Relaxed crystal structures

BaSrTe2 (R-3m), relaxed in r2SCAN:
{"group": "R-3m", "cell": {"a": 4.867, "c": 23.865}, "sites": [["Sr", "3a", 0, 0, 0], ["Ba", "3b", 0, 0, 0.5], ["Te", "6c", 0, 0, 0.2543]]}

SrCa3Te4 (Pm-3m), relaxed in r2SCAN:
{"group": "Pm-3m", "cell": {"a": 6.471}, "sites": [["Sr", "1a", 0, 0, 0], ["Ca", "3c", 0, 0.5, 0.5], ["Te", "1b", 0.5, 0.5, 0.5], ["Te", "3d", 0.5, 0, 0]]}

SrCa2MgTe4 (R-3m), relaxed in r2SCAN:
{"group": "R-3m", "cell": {"a": 4.487, "c": 44.207}, "sites": [["Sr", "3a", 0, 0, 0], ["Mg", "3b", 0, 0, 0.5], ["Ca", "6c", 0, 0, 0.2458], ["Te", "6c", 0, 0, 0.1301], ["Te", "6c", 0, 0, 0.3793]]}

Sr4Ca5MgTe10 (R-3m), relaxed in r2SCAN:
{"group": "R-3m", "cell": {"a": 4.572, "c": 112.235}, "sites": [["Mg", "3a", 0, 0, 0], ["Ca", "3b", 0, 0, 0.5], ["Ca", "6c", 0, 0, 0.0987], ["Ca", "6c", 0, 0, 0.3026], ["Sr", "6c", 0, 0, 0.2007], ["Sr", "6c", 0, 0, 0.398], ["Te", "6c", 0, 0, 0.0468], ["Te", "6c", 0, 0, 0.1505], ["Te", "6c", 0, 0, 0.2508], ["Te", "6c", 0, 0, 0.3476], ["Te", "6c", 0, 0, 0.4482]]}

Sr6Ca2MgTe9 (P-3m1), relaxed in r2SCAN:
{"group": "P-3m1", "cell": {"a": 4.63, "c": 34.124}, "sites": [["Mg", "1a", 0, 0, 0], ["Ca", "2d", "1/3", "2/3", 0.8999], ["Sr", "2d", "1/3", "2/3", 0.2107], ["Sr", "2c", 0, 0, 0.3264], ["Sr", "2d", "1/3", "2/3", 0.5579], ["Te", "2d", "1/3", "2/3", 0.0465], ["Te", "2c", 0, 0, 0.1525], ["Te", "2d", "1/3", "2/3", 0.7314], ["Te", "2d", "1/3", "2/3", 0.3843], ["Te", "1b", 0, 0, 0.5]]}

Sr5Ca4MgTe10 (R-3m), relaxed in r2SCAN:
{"group": "R-3m", "cell": {"a": 4.595, "c": 112.843}, "sites": [["Mg", "3a", 0, 0, 0], ["Sr", "3b", 0, 0, 0.5], ["Ca", "6c", 0, 0, 0.0978], ["Ca", "6c", 0, 0, 0.3029], ["Sr", "6c", 0, 0, 0.2019], ["Sr", "6c", 0, 0, 0.3974], ["Te", "6c", 0, 0, 0.0464], ["Te", "6c", 0, 0, 0.1491], ["Te", "6c", 0, 0, 0.2515], ["Te", "6c", 0, 0, 0.3475], ["Te", "6c", 0, 0, 0.4471]]}

Sr5Ca4MgTe10 (R3m), relaxed in r2SCAN:
{"group": "R3m", "cell": {"a": 4.637, "c": 114.023}, "sites": [["Mg", "3a", 0, 0, 0.979], ["Ca", "3a", 0, 0, 0.6826], ["Ca", "3a", 0, 0, 0.4156], ["Ca", "3a", 0, 0, 0.8843], ["Ca", "3a", 0, 0, 0.6172], ["Sr", "3a", 0, 0, 0.0491], ["Sr", "3a", 0, 0, 0.782], ["Sr", "3a", 0, 0, 0.1499], ["Sr", "3a", 0, 0, 0.5179], ["Sr", "3a", 0, 0, 0.2507], ["Te", "3a", 0, 0, 0.0018], ["Te", "3a", 0, 0, 0.3656], ["Te", "3a", 0, 0, 0.7337], ["Te", "3a", 0, 0, 0.0984], ["Te", "3a", 0, 0, 0.4664], ["Te", "3a", 0, 0, 0.8344], ["Te", "3a", 0, 0, 0.2024], ["Te", "3a", 0, 0, 0.5672], ["Te", "3a", 0, 0, 0.9353], ["Te", "3a", 0, 0, 0.3006]]}

Sr5Ca4MgTe10 (P2/m), relaxed in r2SCAN:
{"group": "P2/m", "cell": {"a": 8.046, "b": 4.624, "c": 37.949, "beta": 93.4}, "sites": [["Mg", "2m", 0.198, 0, 0.0217], ["Te", "2m", 0.8786, 0, 0.0504], ["Te", "2n", 0.3649, 0.5, 0.049], ["Ca", "2m", 0.5538, 0, 0.0967], ["Ca", "2n", 0.0507, 0.5, 0.0972], ["Te", "2m", 0.2328, 0, 0.1444], ["Te", "2n", 0.7303, 0.5, 0.1441], ["Sr", "2m", 0.9136, 0, 0.1965], ["Sr", "2n", 0.4128, 0.5, 0.1967], ["Te", "2m", 0.5951, 0, 0.2489], ["Te", "2n", 0.0945, 0.5, 0.2489], ["Ca", "2m", 0.275, 0, 0.2962], ["Ca", "2n", 0.7749, 0.5, 0.2962], ["Te", "2m", 0.9551, 0, 0.3435], ["Te", "2n", 0.455, 0.5, 0.3435], ["Sr", "2m", 0.6367, 0, 0.3958], ["Sr", "2n", 0.1367, 0.5, 0.3958], ["Te", "2m", 0.3184, 0, 0.4479], ["Te", "2n", 0.8183, 0.5, 0.4479], ["Sr", "1c", 0, 0, 0.5], ["Sr", "1h", 0.5, 0.5, 0.5]]}

Sr5Ca4MgTe10 (P-1), relaxed in r2SCAN:
{"group": "P-1", "cell": {"a": 7.96, "b": 9.202, "c": 10.285, "alpha": 77.01, "beta": 97.42, "gamma": 73.26}, "sites": [["Mg", "1a", 0, 0, 0], ["Sr", "1c", 0, 0.5, 0], ["Sr", "2i", 0.5926, 0.3012, 0.1971], ["Sr", "2i", 0.8027, 0.9009, 0.5974], ["Ca", "2i", 0.1984, 0.6014, 0.3986], ["Ca", "2i", 0.4007, 0.1989, 0.8011], ["Te", "2i", 0.29, 0.6678, 0.1018], ["Te", "2i", 0.2907, 0.1376, 0.093], ["Te", "2i", 0.9024, 0.9457, 0.2848], ["Te", "2i", 0.4971, 0.2577, 0.504], ["Te", "2i", 0.1046, 0.5432, 0.6949]]}
